Relaxed structures from a DFT study of H at the Σ5 (001) twist grain boundary in fcc Rh

They can include metastable forms and reference structures, such as a clean host or a free molecule. Learned potentials proposed many of the starting structures, and made any amorphous part.

A periodic cell (HRh150), relaxed in r2SCAN with the first 20 atoms held:
151
Lattice="6.0093 6.0093 0 -6.0093 6.0093 0 -1.7949 2.9904 29.013" pbc="T T T"
Rh 1.199 3.612 0.053
Rh 1.199 9.621 0.053
Rh -1.803 6.61 1.849
Rh 4.206 6.611 1.849
Rh 0.623 1.818 2.097
Rh -0.586 4.186 2.097
Rh -4.228 5.393 2.096
Rh 1.781 5.392 2.096
Rh 0.623 7.827 2.097
Rh -3.02 9.035 2.098
Rh 2.989 9.035 2.098
Rh -0.586 10.195 2.097
Rh -1.814 4.178 28.816
Rh -4.18 5.386 28.814
Rh -3.021 7.82 28.818
Rh 2.988 7.82 28.818
Rh -5.389 9.029 28.817
Rh 0.62 9.029 28.817
Rh -1.814 10.187 28.816
Rh -4.18 11.394 28.814
Rh -1.205 2.391 3.912
Rh -2.4 4.822 3.914
Rh 3.61 4.822 3.915
Rh -0.012 6.012 3.914
Rh -3.595 7.206 3.914
Rh 2.415 7.206 3.914
Rh -1.205 8.4 3.911
Rh -0.012 12.021 3.915
Rh 1.204 3.606 3.953
Rh 1.204 9.616 3.952
Rh 0.601 1.796 5.824
Rh -0.608 4.209 5.824
Rh -4.203 5.416 5.83
Rh 1.806 5.416 5.83
Rh -1.801 6.609 5.825
Rh 4.208 6.61 5.825
Rh 0.601 7.805 5.824
Rh -2.995 9.012 5.824
Rh 3.013 9.012 5.824
Rh -0.607 10.218 5.824
Rh -1.194 2.404 7.721
Rh 1.197 3.607 7.727
Rh -2.41 4.803 7.723
Rh 0.001 6.01 7.725
Rh -3.597 7.218 7.725
Rh 2.411 7.217 7.724
Rh -1.193 8.413 7.721
Rh 1.197 9.616 7.728
Rh -2.408 10.811 7.723
Rh 0.003 12.019 7.724
Rh -0.597 4.215 9.624
Rh -4.205 5.409 9.624
Rh 1.808 5.41 9.621
Rh -1.803 6.604 9.62
Rh 4.207 6.607 9.615
Rh -5.399 7.812 9.624
Rh 0.61 7.811 9.626
Rh -3.009 9.017 9.625
Rh 2.999 9.017 9.625
Rh -0.598 10.224 9.625
Rh -1.202 2.402 11.498
Rh 1.208 3.618 11.534
Rh -2.41 4.809 11.531
Rh 0.022 6.006 11.532
Rh -3.614 7.195 11.529
Rh 2.403 7.199 11.537
Rh -1.2 8.415 11.498
Rh 1.21 9.628 11.538
Rh -2.408 10.831 11.529
Rh 0.012 12.017 11.535
Rh -1.77 6.597 13.335
Rh -3.002 9.016 13.343
Rh -0.617 4.186 13.356
Rh 4.226 6.626 13.36
Rh -5.426 7.83 13.358
Rh 0.593 7.839 13.357
Rh 3.026 8.993 13.359
Rh -0.616 10.21 13.355
Rh -4.216 5.399 13.604
Rh 1.802 5.411 13.607
H -2.559 7.699 14.627
Rh -1.202 2.398 15.405
Rh -1.154 8.434 15.432
Rh 0.012 4.823 15.659
Rh -2.426 5.954 15.665
Rh -4.799 7.191 15.662
Rh 1.233 7.182 15.653
Rh -3.642 9.638 15.664
Rh 2.377 9.617 15.657
Rh 0.018 10.839 15.662
Rh -2.413 11.99 15.657
Rh -1.8 4.184 17.48
Rh -4.207 5.399 17.52
Rh 1.805 5.401 17.515
Rh -0.6 6.613 17.482
Rh -2.995 7.812 17.486
Rh 3.018 7.809 17.478
Rh -5.425 9.003 17.482
Rh 0.589 9.001 17.482
Rh -1.798 10.201 17.484
Rh -0.606 12.627 17.48
Rh -1.2 2.395 19.396
Rh -0.008 4.798 19.392
Rh -2.394 6.005 19.391
Rh -4.809 7.211 19.392
Rh 1.202 7.211 19.392
Rh -1.199 8.405 19.394
Rh -3.602 9.6 19.392
Rh 2.41 9.6 19.393
Rh -0.008 10.807 19.393
Rh -2.395 12.015 19.393
Rh -1.805 4.2 21.29
Rh -4.204 5.402 21.291
Rh 1.804 5.401 21.291
Rh -0.592 6.604 21.294
Rh -3.002 7.798 21.289
Rh 3.006 7.798 21.289
Rh -5.407 9.012 21.289
Rh 0.602 9.013 21.29
Rh -1.807 10.209 21.29
Rh -0.593 12.612 21.294
Rh 0.008 4.8 23.191
Rh -2.4 5.997 23.192
Rh -4.805 7.21 23.191
Rh 1.204 7.211 23.192
Rh -7.215 8.405 23.186
Rh -1.206 8.406 23.187
Rh -3.603 9.607 23.188
Rh 2.407 9.607 23.188
Rh 0.008 10.81 23.191
Rh -2.401 12.006 23.192
Rh -1.791 4.201 25.088
Rh -4.206 5.409 25.088
Rh -0.599 6.603 25.086
Rh -3 7.798 25.086
Rh 3.01 7.798 25.086
Rh -5.413 9.004 25.088
Rh 0.596 9.004 25.088
Rh -1.791 10.21 25.088
Rh -4.206 11.418 25.088
Rh -0.599 12.613 25.085
Rh 0 4.814 27
Rh -2.387 6.006 26.999
Rh -4.817 7.2 27
Rh 1.192 7.2 27
Rh -7.204 8.393 27.001
Rh -1.195 8.393 27.001
Rh -3.602 9.607 26.962
Rh 2.408 9.607 26.962
Rh 0.001 10.823 27
Rh -2.387 12.016 26.999

A periodic cell (HRh150), relaxed in r2SCAN with the first 20 atoms held:
151
Lattice="6.0093 6.0093 0 -6.0093 6.0093 0 -1.7949 2.9904 29.013" pbc="T T T"
Rh 1.199 3.612 0.053
Rh 1.199 9.621 0.053
Rh -1.803 6.61 1.849
Rh 4.206 6.611 1.849
Rh 0.623 1.818 2.097
Rh -0.586 4.186 2.097
Rh -4.228 5.393 2.096
Rh 1.781 5.392 2.096
Rh 0.623 7.827 2.097
Rh -3.02 9.035 2.098
Rh 2.989 9.035 2.098
Rh -0.586 10.195 2.097
Rh -1.814 4.178 28.816
Rh -4.18 5.386 28.814
Rh -3.021 7.82 28.818
Rh 2.988 7.82 28.818
Rh -5.389 9.029 28.817
Rh 0.62 9.029 28.817
Rh -1.814 10.187 28.816
Rh -4.18 11.394 28.814
Rh -1.207 2.391 3.911
Rh -2.401 4.822 3.914
Rh 3.608 4.822 3.914
Rh -0.014 6.012 3.914
Rh -3.596 7.206 3.915
Rh 2.413 7.206 3.914
Rh -1.207 8.4 3.912
Rh -0.014 12.022 3.915
Rh 1.202 3.607 3.952
Rh 1.203 9.616 3.952
Rh 0.598 1.796 5.824
Rh -0.61 4.209 5.824
Rh -4.205 5.417 5.829
Rh 1.804 5.416 5.83
Rh -1.804 6.61 5.825
Rh 4.205 6.61 5.825
Rh 0.599 7.805 5.824
Rh -2.999 9.012 5.824
Rh 3.011 9.012 5.824
Rh -0.61 10.218 5.824
Rh -1.199 2.405 7.721
Rh 1.193 3.607 7.727
Rh -2.412 4.803 7.724
Rh -0.001 6.01 7.724
Rh -3.602 7.217 7.724
Rh 2.408 7.218 7.726
Rh -1.198 8.413 7.721
Rh 1.194 9.617 7.726
Rh -2.414 10.812 7.723
Rh -0.003 12.02 7.724
Rh -0.603 4.215 9.626
Rh -4.213 5.41 9.621
Rh 1.799 5.412 9.624
Rh -1.809 6.604 9.619
Rh 4.201 6.605 9.62
Rh -5.405 7.812 9.625
Rh 0.605 7.812 9.624
Rh -3.015 9.017 9.624
Rh 2.994 9.018 9.627
Rh -0.604 10.221 9.62
Rh -1.207 2.403 11.498
Rh 1.209 3.623 11.531
Rh -2.425 4.816 11.531
Rh 0.008 6.013 11.531
Rh -3.613 7.2 11.531
Rh 2.395 7.199 11.536
Rh -1.205 8.416 11.498
Rh 1.202 9.628 11.539
Rh -2.415 10.823 11.535
Rh 0.005 12.009 11.528
Rh -0.637 4.225 13.334
Rh -5.41 7.813 13.344
Rh -1.79 6.635 13.356
Rh 4.22 6.62 13.355
Rh 0.58 7.837 13.361
Rh -2.988 9 13.356
Rh 3.013 8.991 13.354
Rh -0.623 10.204 13.36
Rh -4.205 5.406 13.608
Rh 1.813 5.418 13.604
H 0.148 3.115 14.62
Rh -1.242 2.366 15.433
Rh -1.194 8.402 15.405
Rh 0.033 4.845 15.667
Rh -2.405 5.975 15.656
Rh -4.762 7.171 15.661
Rh 1.236 7.191 15.654
Rh -3.606 9.618 15.666
Rh 2.381 9.627 15.656
Rh 0.019 10.828 15.658
Rh -2.412 11.979 15.661
Rh -1.795 4.187 17.483
Rh -4.2 5.399 17.515
Rh 1.812 5.401 17.521
Rh -0.595 6.615 17.481
Rh -2.978 7.805 17.481
Rh 3.026 7.808 17.481
Rh -5.408 8.997 17.487
Rh 0.597 9 17.478
Rh -1.789 10.191 17.481
Rh -0.597 12.617 17.483
Rh -1.193 2.394 19.394
Rh -0.002 4.796 19.391
Rh -2.388 6.003 19.392
Rh -4.802 7.208 19.393
Rh 1.205 7.209 19.395
Rh -1.192 8.404 19.396
Rh -3.595 9.597 19.391
Rh 2.413 9.597 19.391
Rh 0 10.805 19.393
Rh -2.388 12.013 19.393
Rh -1.802 4.197 21.289
Rh -4.199 5.401 21.291
Rh 1.81 5.4 21.291
Rh -0.589 6.601 21.295
Rh -2.997 7.797 21.289
Rh 3.013 7.796 21.29
Rh -5.403 9.011 21.289
Rh 0.608 9.011 21.289
Rh -1.801 10.208 21.289
Rh -0.587 12.611 21.294
Rh 0.011 4.799 23.191
Rh -2.396 5.995 23.191
Rh -4.801 7.209 23.191
Rh 1.207 7.209 23.191
Rh -7.211 8.404 23.187
Rh -1.202 8.405 23.187
Rh -3.6 9.606 23.188
Rh 2.41 9.605 23.189
Rh 0.013 10.808 23.191
Rh -2.396 12.005 23.191
Rh -1.788 4.2 25.088
Rh -4.203 5.408 25.088
Rh -0.597 6.603 25.085
Rh -2.997 7.797 25.086
Rh 3.012 7.797 25.086
Rh -5.411 9.003 25.088
Rh 0.598 9.003 25.088
Rh -1.788 10.209 25.088
Rh -4.203 11.418 25.088
Rh -0.597 12.612 25.086
Rh 0.001 4.814 27
Rh -2.386 6.006 26.999
Rh -4.816 7.2 27
Rh 1.193 7.199 27
Rh -7.203 8.392 27.001
Rh -1.193 8.392 27.001
Rh -3.6 9.607 26.962
Rh 2.409 9.607 26.962
Rh 0.002 10.823 27
Rh -2.386 12.015 26.999

A periodic cell (HRh150), relaxed in r2SCAN with the first 20 atoms held:
151
Lattice="6.0093 6.0093 0 -6.0093 6.0093 0 -1.7949 2.9904 29.013" pbc="T T T"
Rh 1.199 3.612 0.053
Rh 1.199 9.621 0.053
Rh -1.803 6.61 1.849
Rh 4.206 6.611 1.849
Rh 0.623 1.818 2.097
Rh -0.586 4.186 2.097
Rh -4.228 5.393 2.096
Rh 1.781 5.392 2.096
Rh 0.623 7.827 2.097
Rh -3.02 9.035 2.098
Rh 2.989 9.035 2.098
Rh -0.586 10.195 2.097
Rh -1.814 4.178 28.816
Rh -4.18 5.386 28.814
Rh -3.021 7.82 28.818
Rh 2.988 7.82 28.818
Rh -5.389 9.029 28.817
Rh 0.62 9.029 28.817
Rh -1.814 10.187 28.816
Rh -4.18 11.394 28.814
Rh -1.206 2.39 3.912
Rh -2.4 4.821 3.914
Rh 3.609 4.821 3.914
Rh -0.013 6.011 3.914
Rh -3.595 7.206 3.914
Rh 2.415 7.206 3.914
Rh -1.206 8.4 3.912
Rh -0.013 12.021 3.915
Rh 1.204 3.606 3.952
Rh 1.203 9.615 3.952
Rh 0.599 1.794 5.824
Rh -0.608 4.208 5.824
Rh -4.204 5.415 5.829
Rh 1.806 5.415 5.829
Rh -1.802 6.608 5.825
Rh 4.207 6.608 5.825
Rh 0.6 7.803 5.824
Rh -2.997 9.01 5.824
Rh 3.013 9.011 5.824
Rh -0.608 10.216 5.824
Rh -1.195 2.402 7.721
Rh 1.196 3.605 7.727
Rh -2.409 4.802 7.723
Rh 0.001 6.008 7.724
Rh -3.599 7.216 7.725
Rh 2.411 7.215 7.724
Rh -1.196 8.411 7.721
Rh 1.196 9.613 7.727
Rh -2.41 10.809 7.723
Rh 0 12.017 7.724
Rh -0.599 4.213 9.625
Rh -4.207 5.407 9.622
Rh 1.803 5.407 9.624
Rh -1.805 6.601 9.619
Rh 4.203 6.601 9.618
Rh -5.401 7.808 9.625
Rh 0.609 7.809 9.625
Rh -3.011 9.015 9.625
Rh 2.998 9.017 9.623
Rh -0.599 10.221 9.623
Rh -1.205 2.399 11.494
Rh 1.209 3.612 11.53
Rh -2.414 4.809 11.533
Rh 0.009 6.008 11.531
Rh -3.608 7.19 11.533
Rh 2.399 7.195 11.533
Rh -1.203 8.412 11.499
Rh 1.206 9.626 11.539
Rh -2.407 10.82 11.53
Rh 0.014 12.011 11.533
Rh -2.973 8.975 13.35
Rh -0.647 4.181 13.351
Rh -1.781 6.619 13.36
Rh 4.235 6.626 13.356
Rh -5.42 7.818 13.35
Rh 0.58 7.841 13.359
Rh 3.016 8.986 13.356
Rh -0.621 10.204 13.36
Rh -4.204 5.404 13.608
Rh 1.83 5.453 13.58
H 1.098 4.052 14.391
Rh -1.208 2.386 15.408
Rh -1.196 8.403 15.406
Rh -0.011 4.833 15.684
Rh -2.422 5.985 15.661
Rh -4.788 7.185 15.655
Rh 1.231 7.195 15.656
Rh -3.602 9.608 15.671
Rh 2.384 9.627 15.655
Rh 0.018 10.83 15.658
Rh -2.407 11.994 15.661
Rh -1.801 4.188 17.483
Rh -4.205 5.401 17.516
Rh 1.808 5.403 17.517
Rh -0.603 6.626 17.482
Rh -2.989 7.811 17.483
Rh 3.021 7.812 17.478
Rh -5.42 8.997 17.486
Rh 0.594 9.004 17.478
Rh -1.788 10.2 17.486
Rh -0.6 12.625 17.479
Rh -1.198 2.397 19.394
Rh -0.005 4.801 19.39
Rh -2.392 6.007 19.392
Rh -4.805 7.212 19.394
Rh 1.204 7.213 19.392
Rh -1.197 8.41 19.397
Rh -3.6 9.602 19.391
Rh 2.409 9.602 19.392
Rh -0.002 10.811 19.396
Rh -2.393 12.015 19.391
Rh -1.804 4.2 21.289
Rh -4.202 5.404 21.291
Rh 1.806 5.404 21.292
Rh -0.591 6.605 21.293
Rh -3 7.8 21.29
Rh 3.009 7.8 21.288
Rh -5.405 9.014 21.289
Rh 0.603 9.013 21.29
Rh -1.805 10.211 21.29
Rh -0.591 12.615 21.294
Rh 0.009 4.801 23.191
Rh -2.399 5.997 23.191
Rh -4.804 7.212 23.191
Rh 1.205 7.211 23.191
Rh -7.213 8.407 23.186
Rh -1.204 8.406 23.187
Rh -3.602 9.609 23.189
Rh 2.407 9.608 23.189
Rh 0.009 10.811 23.191
Rh -2.399 12.007 23.191
Rh -1.79 4.201 25.088
Rh -4.205 5.41 25.088
Rh -0.598 6.604 25.086
Rh -2.999 7.799 25.086
Rh 3.011 7.799 25.086
Rh -5.413 9.005 25.088
Rh 0.597 9.005 25.088
Rh -1.79 10.211 25.088
Rh -4.205 11.419 25.088
Rh -0.598 12.614 25.085
Rh 0.001 4.814 27.001
Rh -2.387 6.007 26.999
Rh -4.817 7.2 27
Rh 1.192 7.2 27
Rh -7.203 8.393 27.001
Rh -1.194 8.393 27.001
Rh -3.601 9.608 26.962
Rh 2.408 9.608 26.962
Rh 0.001 10.824 27
Rh -2.387 12.016 26.999

A periodic cell (HRh150), relaxed in r2SCAN with the first 20 atoms held:
151
Lattice="6.0093 6.0093 0 -6.0093 6.0093 0 -1.7949 2.9904 29.013" pbc="T T T"
Rh 1.199 3.612 0.053
Rh 1.199 9.621 0.053
Rh -1.803 6.61 1.849
Rh 4.206 6.611 1.849
Rh 0.623 1.818 2.097
Rh -0.586 4.186 2.097
Rh -4.228 5.393 2.096
Rh 1.781 5.392 2.096
Rh 0.623 7.827 2.097
Rh -3.02 9.035 2.098
Rh 2.989 9.035 2.098
Rh -0.586 10.195 2.097
Rh -1.814 4.178 28.816
Rh -4.18 5.386 28.814
Rh -3.021 7.82 28.818
Rh 2.988 7.82 28.818
Rh -5.389 9.029 28.817
Rh 0.62 9.029 28.817
Rh -1.814 10.187 28.816
Rh -4.18 11.394 28.814
Rh -1.206 2.392 3.912
Rh -2.4 4.823 3.915
Rh 3.609 4.823 3.914
Rh -0.013 6.013 3.914
Rh -3.595 7.207 3.914
Rh 2.414 7.207 3.914
Rh -1.206 8.401 3.912
Rh -0.013 12.022 3.915
Rh 1.203 3.607 3.952
Rh 1.203 9.617 3.952
Rh 0.599 1.797 5.824
Rh -0.609 4.211 5.824
Rh -4.204 5.418 5.83
Rh 1.805 5.418 5.829
Rh -1.803 6.612 5.825
Rh 4.206 6.611 5.825
Rh 0.599 7.807 5.824
Rh -2.998 9.014 5.824
Rh 3.012 9.014 5.824
Rh -0.609 10.22 5.824
Rh -1.197 2.406 7.721
Rh 1.194 3.609 7.727
Rh -2.41 4.805 7.724
Rh -0.001 6.013 7.723
Rh -3.6 7.221 7.725
Rh 2.41 7.22 7.724
Rh -1.196 8.416 7.722
Rh 1.195 9.618 7.727
Rh -2.412 10.814 7.723
Rh -0.002 12.02 7.723
Rh -0.6 4.218 9.623
Rh -4.207 5.415 9.621
Rh 1.801 5.414 9.624
Rh -1.807 6.608 9.618
Rh 4.202 6.607 9.62
Rh -5.402 7.812 9.623
Rh 0.607 7.814 9.625
Rh -3.014 9.02 9.626
Rh 2.996 9.021 9.626
Rh -0.601 10.228 9.624
Rh -1.203 2.409 11.494
Rh 1.206 3.623 11.536
Rh -2.416 4.82 11.533
Rh 0.005 6.011 11.531
Rh -3.611 7.202 11.536
Rh 2.396 7.207 11.528
Rh -1.204 8.416 11.499
Rh 1.203 9.638 11.536
Rh -2.412 10.824 11.531
Rh 0.012 12.022 11.533
Rh 3.017 9.011 13.348
Rh -0.631 4.195 13.356
Rh -1.785 6.626 13.36
Rh 4.25 6.639 13.351
Rh -5.42 7.844 13.359
Rh 0.57 7.855 13.352
Rh -2.984 8.989 13.357
Rh -0.625 10.211 13.36
Rh -4.209 5.413 13.608
Rh 1.775 5.365 13.58
H 2.523 6.763 14.4
Rh -1.188 2.404 15.409
Rh -1.201 8.406 15.405
Rh 0.012 4.814 15.663
Rh -2.412 5.978 15.656
Rh -4.781 7.181 15.652
Rh 1.205 7.2 15.668
Rh -3.628 9.613 15.659
Rh 2.391 9.623 15.658
Rh 0.027 10.823 15.662
Rh -2.383 11.973 15.682
Rh -1.795 4.183 17.479
Rh -4.199 5.398 17.516
Rh 1.806 5.396 17.517
Rh -0.608 6.608 17.486
Rh -2.988 7.804 17.477
Rh 3.026 7.811 17.485
Rh -5.415 8.996 17.479
Rh 0.594 8.997 17.483
Rh -1.793 10.182 17.482
Rh -0.595 12.62 17.483
Rh -1.195 2.392 19.394
Rh -0.004 4.795 19.391
Rh -2.395 5.999 19.396
Rh -4.804 7.206 19.393
Rh 1.205 7.205 19.393
Rh -1.196 8.398 19.397
Rh -3.599 9.596 19.39
Rh 2.41 9.596 19.392
Rh -0.004 10.803 19.392
Rh -2.391 12.01 19.39
Rh -1.804 4.195 21.29
Rh -4.202 5.398 21.291
Rh 1.808 5.398 21.292
Rh -0.59 6.599 21.294
Rh -2.999 7.796 21.29
Rh 3.01 7.795 21.289
Rh -5.405 9.009 21.288
Rh 0.604 9.008 21.289
Rh -1.804 10.205 21.289
Rh -0.59 12.61 21.294
Rh 0.01 4.797 23.191
Rh -2.398 5.994 23.191
Rh -4.804 7.208 23.192
Rh 1.206 7.207 23.191
Rh -7.213 8.403 23.186
Rh -1.203 8.403 23.187
Rh -3.601 9.604 23.189
Rh 2.408 9.604 23.188
Rh 0.01 10.807 23.191
Rh -2.398 12.003 23.191
Rh -1.789 4.199 25.087
Rh -4.204 5.407 25.088
Rh -0.598 6.601 25.085
Rh -2.998 7.796 25.086
Rh 3.011 7.796 25.086
Rh -5.412 9.002 25.088
Rh 0.597 9.002 25.088
Rh -1.79 10.208 25.088
Rh -4.204 11.417 25.088
Rh -0.598 12.611 25.086
Rh 0.001 4.813 27
Rh -2.387 6.006 26.999
Rh -4.817 7.199 27
Rh 1.193 7.199 27
Rh -7.203 8.391 27.001
Rh -1.194 8.391 27.001
Rh -3.601 9.606 26.962
Rh 2.408 9.607 26.962
Rh 0.001 10.822 27
Rh -2.387 12.015 26.999

A periodic cell (HRh150), relaxed in r2SCAN with the first 20 atoms held:
151
Lattice="6.0093 6.0093 0 -6.0093 6.0093 0 -1.7949 2.9904 29.013" pbc="T T T"
Rh 1.199 3.612 0.053
Rh 1.199 9.621 0.053
Rh -1.803 6.61 1.849
Rh 4.206 6.611 1.849
Rh 0.623 1.818 2.097
Rh -0.586 4.186 2.097
Rh -4.228 5.393 2.096
Rh 1.781 5.392 2.096
Rh 0.623 7.827 2.097
Rh -3.02 9.035 2.098
Rh 2.989 9.035 2.098
Rh -0.586 10.195 2.097
Rh -1.814 4.178 28.816
Rh -4.18 5.386 28.814
Rh -3.021 7.82 28.818
Rh 2.988 7.82 28.818
Rh -5.389 9.029 28.817
Rh 0.62 9.029 28.817
Rh -1.814 10.187 28.816
Rh -4.18 11.394 28.814
Rh -1.206 2.391 3.912
Rh -2.4 4.822 3.914
Rh 3.609 4.822 3.914
Rh -0.013 6.013 3.914
Rh -3.595 7.207 3.914
Rh 2.414 7.206 3.914
Rh -1.206 8.401 3.912
Rh -0.013 12.022 3.914
Rh 1.203 3.607 3.952
Rh 1.203 9.616 3.952
Rh 0.599 1.796 5.824
Rh -0.609 4.21 5.824
Rh -4.204 5.417 5.829
Rh 1.805 5.417 5.829
Rh -1.802 6.611 5.825
Rh 4.207 6.61 5.825
Rh 0.6 7.805 5.824
Rh -2.998 9.013 5.823
Rh 3.012 9.012 5.824
Rh -0.609 10.218 5.824
Rh -1.196 2.405 7.721
Rh 1.194 3.608 7.727
Rh -2.41 4.805 7.722
Rh 0 6.012 7.723
Rh -3.601 7.219 7.723
Rh 2.411 7.218 7.724
Rh -1.196 8.414 7.721
Rh 1.197 9.616 7.726
Rh -2.411 10.812 7.723
Rh -0.001 12.018 7.723
Rh -0.601 4.216 9.623
Rh -4.208 5.411 9.623
Rh 1.802 5.411 9.623
Rh -1.807 6.605 9.618
Rh 4.204 6.605 9.618
Rh -5.401 7.811 9.623
Rh 0.608 7.813 9.623
Rh -3.013 9.018 9.624
Rh 2.997 9.019 9.623
Rh -0.599 10.226 9.623
Rh -1.204 2.405 11.496
Rh 1.204 3.614 11.534
Rh -2.417 4.815 11.535
Rh 0.005 6.01 11.531
Rh -3.61 7.197 11.535
Rh 2.4 7.206 11.53
Rh -1.204 8.415 11.496
Rh 1.206 9.632 11.538
Rh -2.408 10.823 11.531
Rh 0.014 12.018 11.536
Rh -2.981 8.982 13.349
Rh -0.635 4.187 13.352
Rh -1.783 6.624 13.361
Rh 4.238 6.636 13.351
Rh -5.42 7.838 13.362
Rh 0.578 7.85 13.352
Rh 3.016 8.994 13.359
Rh -0.624 10.208 13.361
Rh 1.803 5.411 13.507
Rh -4.206 5.409 13.607
H 1.808 5.392 15.278
Rh -1.198 2.395 15.401
Rh -1.198 8.404 15.402
Rh -0.015 4.812 15.661
Rh -2.42 5.985 15.66
Rh -4.789 7.179 15.656
Rh 1.221 7.22 15.655
Rh -3.616 9.586 15.659
Rh 2.393 9.627 15.659
Rh 0.027 10.821 15.662
Rh -2.378 11.994 15.659
Rh -1.795 4.187 17.48
Rh -4.202 5.399 17.518
Rh 1.808 5.399 17.534
Rh -0.607 6.62 17.483
Rh -2.991 7.807 17.481
Rh 3.028 7.814 17.483
Rh -5.421 8.992 17.485
Rh 0.598 8.999 17.482
Rh -1.788 10.187 17.483
Rh -0.6 12.619 17.48
Rh -1.196 2.394 19.396
Rh -0.004 4.798 19.391
Rh -2.392 6.003 19.394
Rh -4.805 7.208 19.395
Rh 1.205 7.209 19.393
Rh -1.196 8.403 19.397
Rh -3.599 9.598 19.391
Rh 2.411 9.599 19.394
Rh -0.003 10.806 19.394
Rh -2.391 12.012 19.391
Rh -1.803 4.197 21.291
Rh -4.202 5.4 21.291
Rh 1.808 5.4 21.293
Rh -0.59 6.602 21.294
Rh -2.999 7.798 21.291
Rh 3.01 7.797 21.29
Rh -5.405 9.011 21.29
Rh 0.604 9.01 21.291
Rh -1.804 10.207 21.29
Rh -0.591 12.612 21.295
Rh 0.01 4.799 23.192
Rh -2.398 5.994 23.192
Rh -4.802 7.209 23.192
Rh 1.206 7.209 23.192
Rh -7.213 8.404 23.187
Rh -1.203 8.404 23.187
Rh -3.601 9.606 23.189
Rh 2.407 9.605 23.189
Rh 0.01 10.809 23.192
Rh -2.398 12.005 23.192
Rh -1.789 4.2 25.088
Rh -4.204 5.408 25.088
Rh -0.598 6.602 25.086
Rh -2.998 7.797 25.086
Rh 3.011 7.797 25.087
Rh -5.412 9.003 25.089
Rh 0.597 9.003 25.088
Rh -1.789 10.209 25.088
Rh -4.204 11.418 25.089
Rh -0.598 12.612 25.086
Rh 0.001 4.813 27.001
Rh -2.387 6.006 26.999
Rh -4.817 7.2 27
Rh 1.192 7.199 27
Rh -7.203 8.392 27.001
Rh -1.194 8.392 27.001
Rh -3.601 9.607 26.962
Rh 2.408 9.607 26.962
Rh 0.001 10.823 27
Rh -2.387 12.016 26.999
